Relaxed surfaces of Mo2RhB2 (Pnnm)

Miller indices refer to the conventional cell with roughly a = 7.4 Å, b = 9.4 Å, c = 3.2 Å. A slab's termination, or an adsorbate's site, needn't be the most stable one. Unless it was free, the lattice is the bulk crystal's, which may come from another functional.

A (110) slab (16 B, 16 Mo and 8 Rh atoms), relaxed in r2SCAN:
40
Lattice="3.2057 0 0 0 11.9416 0 0 0 26.2777" pbc="T T F"
Rh 1.603 0.875 7.371
Mo 1.603 10.079 7.87
B 0 11.682 8.112
Rh 0 7.958 8.724
Mo 0 5.182 9.124
Mo 0 2.124 9.21
B 0 10.303 9.364
B 1.603 6.766 9.555
B 1.603 3.664 9.767
Mo 1.603 11.887 9.901
Mo 1.603 9.087 10.563
B 1.603 5.313 10.683
B 1.603 2.202 10.891
B 0 10.703 11.145
Mo 0 6.884 11.31
Mo 0 3.791 11.487
Rh 0 1.048 11.812
B 0 9.267 12.312
Mo 1.603 10.872 12.789
Rh 1.603 5.38 13.075
Rh 1.603 8.112 13.202
Mo 1.603 2.62 13.489
B 0 4.225 13.966
Rh 0 0.502 14.465
Mo 0 9.701 14.791
Mo 0 6.608 14.968
B 0 2.789 15.133
B 1.603 11.29 15.387
B 1.603 8.179 15.595
Mo 1.603 4.405 15.715
Mo 1.603 1.605 16.376
B 1.603 9.828 16.511
B 1.603 6.726 16.722
B 0 3.188 16.914
Mo 0 11.368 17.068
Mo 0 8.31 17.154
Rh 0 5.534 17.554
B 0 1.81 18.166
Mo 1.603 3.413 18.408
Rh 1.603 0.675 18.907

A (010) slab (16 B, 16 Mo and 8 Rh atoms), relaxed in r2SCAN:
40
Lattice="3.2057 0 0 0 7.3283 0 0 0 32.6872" pbc="T T F"
B 1.603 6.453 7.507
Rh 1.603 2.761 7.997
Mo 0 0.493 8.208
Mo 0 5.075 8.164
B 1.603 6.445 9.256
B 0 2.744 9.369
Mo 1.603 4.186 10.313
Mo 1.603 1.364 10.373
Rh 0 6.419 10.619
B 0 2.798 11.237
B 0 4.507 11.996
Rh 0 0.89 12.662
Mo 1.603 3.124 12.936
Mo 1.603 5.938 12.885
B 0 4.562 13.853
B 1.603 0.909 14.112
Mo 0 6.796 15.033
Mo 0 2.275 15.104
Rh 1.603 4.558 15.297
B 1.603 0.856 15.964
B 1.603 6.472 16.724
Rh 1.603 2.771 17.391
Mo 0 5.053 17.584
Mo 0 0.533 17.654
B 1.603 6.419 18.575
B 0 2.766 18.834
Mo 1.603 1.39 19.802
Mo 1.603 4.205 19.751
Rh 0 6.439 20.026
B 0 2.821 20.692
B 0 4.53 21.45
Rh 0 0.909 22.068
Mo 1.603 5.964 22.314
Mo 1.603 3.142 22.375
B 0 4.584 23.318
B 1.603 0.883 23.431
Mo 0 2.253 24.523
Mo 0 6.835 24.479
Rh 1.603 4.567 24.691
B 1.603 0.876 25.18

A (221) slab (40 B, 40 Mo and 20 Rh atoms), relaxed in r2SCAN:
100
Lattice="9.7371 0 0 4.2216 10.5916 0 0 0 24.1274" pbc="T T F"
B 9.65 0.18 7.402
B 3.248 3.106 7.365
B 9.302 5.509 7.358
B 7.889 8.383 7.432
B 9.107 7.203 7.477
Mo 1.923 1.215 7.637
B 3.154 4.795 7.675
Mo 11.237 6.608 7.661
B 7.774 10.05 7.701
B 9.55 1.879 7.755
Rh 8.156 3.705 7.831
Mo 5.28 3.996 7.752
Rh 12.711 8.985 7.825
Mo 9.924 9.309 7.79
Rh 4.636 1.295 7.969
Mo 7.083 6.286 7.993
Rh 4.28 6.562 7.975
Mo 7.525 0.991 8.086
Mo 10.887 3.847 8.064
Mo 5.794 9.005 8.104
B 7.261 4.54 9.509
B 11.831 9.809 9.482
B 1.262 2.095 9.559
Mo 9.345 5.588 9.646
B 5.936 7.341 9.619
Mo 9.747 0.175 9.68
Mo 3.4 2.975 9.673
Rh 6.222 2.652 9.783
Mo 8.054 8.315 9.757
Rh 2.808 0.28 9.881
Rh 2.429 5.581 9.859
Rh 10.784 7.941 9.862
Mo 5.088 5.155 10.072
Mo 9.714 10.494 10.115
Mo 8.904 2.791 10.228
Mo 3.825 7.982 10.234
B 7.63 0.831 10.327
B 11.047 3.739 10.348
B 7.198 6.18 10.252
B 5.917 9.038 10.405
B 5.164 3.386 11.585
B 9.686 8.703 11.593
B 8.916 0.979 11.677
B 3.811 6.242 11.729
Mo 1.335 1.867 11.81
Mo 7.221 4.44 11.791
Mo 11.837 9.604 11.779
Rh 4.088 1.553 11.947
Mo 5.912 7.198 11.915
Rh 8.648 6.859 12.001
Rh 10.009 4.432 12.126
Mo 3.008 4.093 12.212
Rh 4.832 9.738 12.181
Mo 6.82 1.687 12.349
Mo 11.436 6.85 12.336
Mo 7.585 9.423 12.318
B 5.109 5.049 12.398
B 8.971 2.588 12.534
B 3.756 7.904 12.542
B 9.741 10.312 12.45
B 3.003 2.252 13.723
B 7.61 7.551 13.779
B 11.028 10.46 13.8
Mo 5.095 3.308 13.893
B 11.459 5.11 13.875
Mo 9.753 8.499 13.899
Mo 8.943 0.796 14.012
Mo 3.832 6.136 14.056
Rh 1.89 0.419 14.246
Rh 7.873 3.35 14.265
Rh 6.491 5.71 14.269
Rh 12.435 8.639 14.344
Mo 4.688 0.524 14.447
Mo 10.603 2.975 14.371
B 2.984 3.949 14.509
Mo 9.312 5.703 14.481
Mo 5.521 8.316 14.454
B 6.827 1.481 14.645
B 11.396 6.751 14.618
B 7.658 9.196 14.569
Mo 3.126 2.286 16.023
Mo 11.132 10.3 16.041
Mo 11.574 5.004 16.135
Mo 7.77 7.444 16.063
Rh 4.64 4.728 16.153
Rh 4.284 9.995 16.158
Mo 8.733 1.982 16.337
Rh 5.946 2.305 16.303
Rh 10.501 7.586 16.297
B 1.146 1.241 16.426
Mo 3.64 7.294 16.375
B 9.107 9.411 16.372
Mo 7.42 4.682 16.467
B 5.766 6.495 16.453
Mo 6.997 10.075 16.49
B 4.786 0.519 16.725
B 10.768 2.908 16.695
B 9.55 4.088 16.651
B 9.355 5.781 16.77
B 5.672 8.184 16.762

A (210) slab (24 B, 24 Mo and 12 Rh atoms), relaxed in r2SCAN:
60
Lattice="3.2057 0 0 0 20.231 0 0 0 24.7819" pbc="T T F"
Mo 0 0.591 7.463
Mo 1.603 18.599 7.483
Mo 0 3.627 8.082
B 1.603 1.994 8.247
Mo 1.603 8.671 8.258
B 0 17.252 8.279
Rh 0 6.38 8.477
Rh 1.603 11.504 8.593
B 0 10.183 8.876
B 1.603 0.25 9.012
B 1.603 5.01 8.967
B 0 15.501 9.042
Rh 1.603 14.146 9.371
B 1.603 3.296 9.608
Rh 0 19.098 9.561
B 0 8.488 9.743
Mo 1.603 16.876 9.785
Mo 0 1.614 10.005
Mo 1.603 6.956 10.552
Mo 0 4.615 10.664
Mo 1.603 9.847 10.709
Mo 0 12.136 10.707
Mo 0 15.094 11.366
B 0 8.354 11.561
Mo 1.603 20.166 11.597
B 1.603 13.449 11.734
Rh 0 17.842 11.938
Rh 1.603 2.692 11.953
B 0 6.636 12.278
B 1.603 11.724 12.385
B 1.603 16.471 12.397
B 0 1.328 12.504
Rh 1.603 5.271 12.829
Rh 0 10.353 12.844
B 1.603 14.745 13.048
Mo 1.603 8.029 13.185
B 0 19.84 13.221
Mo 0 13.101 13.416
Mo 0 3.349 14.118
Mo 0 16.058 14.075
Mo 1.603 18.348 14.073
Mo 1.603 1.008 14.23
Mo 0 6.349 14.777
Mo 1.603 11.319 14.997
B 0 19.707 15.039
B 1.603 4.668 15.173
Rh 0 9.097 15.221
Rh 1.603 14.048 15.411
B 0 12.694 15.74
B 1.603 2.954 15.815
B 1.603 7.714 15.77
B 0 18.012 15.906
Rh 1.603 16.69 16.189
Rh 0 1.583 16.305
B 1.603 5.97 16.535
B 0 10.943 16.502
Mo 1.603 19.524 16.524
Mo 0 4.337 16.7
Mo 0 7.373 17.319
Mo 1.603 9.595 17.299

A (120) slab (24 B, 24 Mo and 12 Rh atoms), relaxed in r2SCAN:
60
Lattice="3.2057 0 0 0 17.4274 0 0 0 27.7148" pbc="T T F"
Rh 0 15.079 7.424
Rh 1.603 7.955 8.371
B 1.603 14.23 8.508
Mo 0 12.563 8.627
Mo 1.603 16.787 8.78
B 0 0.9 8.879
B 0 7.105 9.451
Mo 1.603 5.513 9.731
Mo 0 9.731 9.692
B 1.603 11.365 9.717
B 1.603 13.227 10.04
Mo 0 14.938 10.128
Mo 1.603 1.758 10.157
B 0 0.018 10.385
B 0 6.202 11.078
Mo 1.603 7.897 11.052
Rh 0 3.799 11.205
B 1.603 10.353 11.257
Mo 0 12.05 11.308
Rh 1.603 16.702 11.539
Rh 1.603 14.08 12.263
Mo 0 1.344 12.452
B 1.603 3.03 12.47
Rh 0 9.586 12.51
B 0 7.228 12.631
Mo 1.603 5.55 12.654
B 0 13.289 13.5
Mo 1.603 11.611 13.57
B 1.603 0.137 13.712
Mo 0 15.882 13.698
B 1.603 1.987 14.003
Mo 0 3.67 14.017
Mo 1.603 7.94 14.145
B 0 6.263 14.215
B 0 12.323 15.084
Mo 1.603 14.002 15.06
Rh 0 9.966 15.205
B 1.603 16.522 15.245
Mo 0 0.781 15.263
Rh 1.603 5.472 15.452
Rh 1.603 2.85 16.176
Mo 0 7.502 16.407
B 1.603 9.199 16.458
Rh 0 15.753 16.509
B 0 13.349 16.637
Mo 1.603 11.655 16.663
B 0 2.107 17.33
Mo 1.603 0.366 17.558
Mo 0 4.614 17.587
B 1.603 6.325 17.675
B 1.603 8.187 17.998
Mo 0 9.82 18.023
Mo 1.603 14.039 17.984
B 0 12.446 18.263
B 0 1.224 18.836
Mo 1.603 2.765 18.935
Mo 0 6.988 19.088
B 1.603 5.322 19.207
Rh 1.603 11.596 19.344
Rh 0 4.473 20.291

A (110) slab (16 B, 16 Mo and 8 Rh atoms), relaxed in RPBE:
40
Lattice="3.2307 0 0 0 12.0502 0 0 0 26.3829" pbc="T T F"
Rh 1.615 0.892 7.363
Mo 1.615 10.184 7.873
B 0 11.801 8.132
Rh 0 8.025 8.724
Mo 0 5.228 9.138
Mo 0 2.157 9.233
B 0 10.405 9.38
B 1.615 6.83 9.586
B 1.615 3.705 9.801
Mo 1.615 12.001 9.925
Mo 1.615 9.176 10.586
B 1.615 5.364 10.709
B 1.615 2.232 10.922
B 0 10.8 11.172
Mo 0 6.946 11.337
Mo 0 3.834 11.528
Rh 0 1.07 11.852
B 0 9.358 12.347
Mo 1.615 10.974 12.826
Rh 1.615 5.435 13.134
Rh 1.615 8.197 13.249
Mo 1.615 2.658 13.557
B 0 4.274 14.036
Rh 0 0.512 14.531
Mo 0 9.798 14.855
Mo 0 6.686 15.046
B 0 2.832 15.21
B 1.615 11.4 15.461
B 1.615 8.268 15.674
Mo 1.615 4.456 15.797
Mo 1.615 1.631 16.457
B 1.615 9.927 16.582
B 1.615 6.803 16.797
B 0 3.228 17.003
Mo 0 8.404 17.245
Mo 0 11.475 17.15
Rh 0 5.607 17.659
B 0 1.831 18.251
Mo 1.615 3.448 18.51
Rh 1.615 0.69 19.02

A (110) slab with CO added as an adsorbate (32 B, 1 C, 32 Mo, 1 O and 16 Rh atoms), relaxed in RPBE with the first 40 atoms held:
82
Lattice="6.4615 0 0 0 12.0502 0 0 0 26.3829" pbc="T T F"
Rh 1.615 0.892 6.113
Rh 4.846 0.892 6.113
Mo 1.615 10.184 6.623
Mo 4.846 10.184 6.623
B 0 11.801 6.882
B 3.231 11.801 6.882
Rh 0 8.025 7.474
Rh 3.231 8.025 7.474
Mo 0 5.228 7.888
Mo 3.231 5.228 7.888
Mo 0 2.157 7.983
Mo 3.231 2.157 7.983
B 0 10.405 8.13
B 3.231 10.405 8.13
B 1.615 6.83 8.336
B 4.846 6.83 8.336
B 1.615 3.705 8.551
B 4.846 3.705 8.551
Mo 1.615 12.001 8.676
Mo 4.846 12.001 8.676
Mo 1.615 9.176 9.336
Mo 4.846 9.176 9.336
B 1.615 5.364 9.459
B 4.846 5.364 9.459
B 1.615 2.232 9.672
B 4.846 2.232 9.672
B 0 10.8 9.922
B 3.231 10.8 9.922
Mo 0 6.946 10.087
Mo 3.231 6.946 10.087
Mo 0 3.834 10.278
Mo 3.231 3.834 10.278
Rh 0 1.07 10.602
Rh 3.231 1.07 10.602
B 0 9.358 11.097
B 3.231 9.358 11.097
Mo 1.615 10.974 11.576
Mo 4.846 10.974 11.576
Rh 1.615 5.435 11.884
Rh 4.846 5.435 11.884
Rh 1.612 8.196 12
Rh 4.849 8.196 11.998
Mo 1.621 2.658 12.316
Mo 4.842 2.659 12.315
B 3.231 4.281 12.795
B 6.46 4.272 12.78
Rh 0 0.519 13.286
Rh 3.227 0.507 13.273
Mo 3.23 9.801 13.601
Mo 6.46 9.804 13.597
Mo 3.229 6.679 13.799
Mo 6.458 6.677 13.8
B 0.001 2.821 13.957
B 3.232 2.852 13.977
B 1.614 11.406 14.213
B 4.845 11.408 14.21
B 1.616 8.27 14.417
B 4.844 8.273 14.414
Mo 1.607 4.465 14.533
Mo 4.853 4.461 14.541
Mo 1.657 1.638 15.215
Mo 4.818 1.636 15.216
B 1.611 9.931 15.322
B 4.849 9.932 15.323
B 1.631 6.803 15.545
B 4.831 6.812 15.539
B 6.456 3.203 15.733
B 3.236 3.262 15.81
Mo 0 11.466 15.895
Mo 3.23 11.463 15.908
Mo 3.23 8.417 15.986
Mo 6.459 8.409 15.981
Rh 3.237 5.594 16.396
Rh 6.455 5.656 16.388
B 6.457 1.729 16.945
B 3.222 1.901 17.023
Mo 4.942 3.464 17.324
Mo 1.474 3.468 17.352
Rh 1.652 0.664 17.764
Rh 4.803 0.653 17.755
C 0.176 3.903 18.845
O 5.664 3.975 19.57

A (110) slab with CO added as an adsorbate (32 B, 1 C, 32 Mo, 1 O and 16 Rh atoms), relaxed in RPBE with the first 40 atoms held:
82
Lattice="6.4615 0 0 0 12.0502 0 0 0 26.3829" pbc="T T F"
Rh 1.615 0.892 6.113
Rh 4.846 0.892 6.113
Mo 1.615 10.184 6.623
Mo 4.846 10.184 6.623
B 0 11.801 6.882
B 3.231 11.801 6.882
Rh 0 8.025 7.474
Rh 3.231 8.025 7.474
Mo 0 5.228 7.888
Mo 3.231 5.228 7.888
Mo 0 2.157 7.983
Mo 3.231 2.157 7.983
B 0 10.405 8.13
B 3.231 10.405 8.13
B 1.615 6.83 8.336
B 4.846 6.83 8.336
B 1.615 3.705 8.551
B 4.846 3.705 8.551
Mo 1.615 12.001 8.676
Mo 4.846 12.001 8.676
Mo 1.615 9.176 9.336
Mo 4.846 9.176 9.336
B 1.615 5.364 9.459
B 4.846 5.364 9.459
B 1.615 2.232 9.672
B 4.846 2.232 9.672
B 0 10.8 9.922
B 3.231 10.8 9.922
Mo 0 6.946 10.087
Mo 3.231 6.946 10.087
Mo 0 3.834 10.278
Mo 3.231 3.834 10.278
Rh 0 1.07 10.602
Rh 3.231 1.07 10.602
B 0 9.358 11.097
B 3.231 9.358 11.097
Mo 1.615 10.974 11.576
Mo 4.846 10.974 11.576
Rh 1.615 5.435 11.884
Rh 4.846 5.435 11.884
Rh 1.615 8.195 12.002
Rh 4.846 8.197 11.999
Mo 1.615 2.655 12.313
Mo 4.846 2.659 12.309
B 3.233 4.274 12.785
B 6.459 4.274 12.785
Rh 3.242 0.51 13.278
Rh 6.45 0.51 13.278
Mo 0 9.801 13.603
Mo 3.231 9.801 13.604
Mo 3.235 6.679 13.801
Mo 6.458 6.68 13.801
B 3.232 2.835 13.962
B 6.46 2.836 13.962
B 1.616 11.408 14.205
B 4.846 11.4 14.217
B 1.615 8.271 14.418
B 4.846 8.273 14.418
Mo 1.615 4.466 14.529
Mo 4.846 4.453 14.554
Mo 1.615 1.635 15.195
Mo 4.846 1.633 15.212
B 1.616 9.933 15.325
B 4.846 9.933 15.334
B 1.615 6.803 15.535
B 4.846 6.814 15.541
B 0.008 3.233 15.766
B 3.223 3.232 15.766
Mo 0.002 11.474 15.9
Mo 3.229 11.474 15.901
Mo 0.002 8.411 15.989
Mo 3.23 8.411 15.989
Rh 3.236 5.618 16.402
Rh 6.456 5.618 16.402
B 0.017 1.83 16.988
B 3.215 1.828 16.987
Mo 4.846 3.445 17.268
Mo 1.617 3.483 17.339
Rh 1.615 0.672 17.77
Rh 4.847 0.687 17.756
C 1.629 4.104 19.295
O 1.637 4.438 20.411
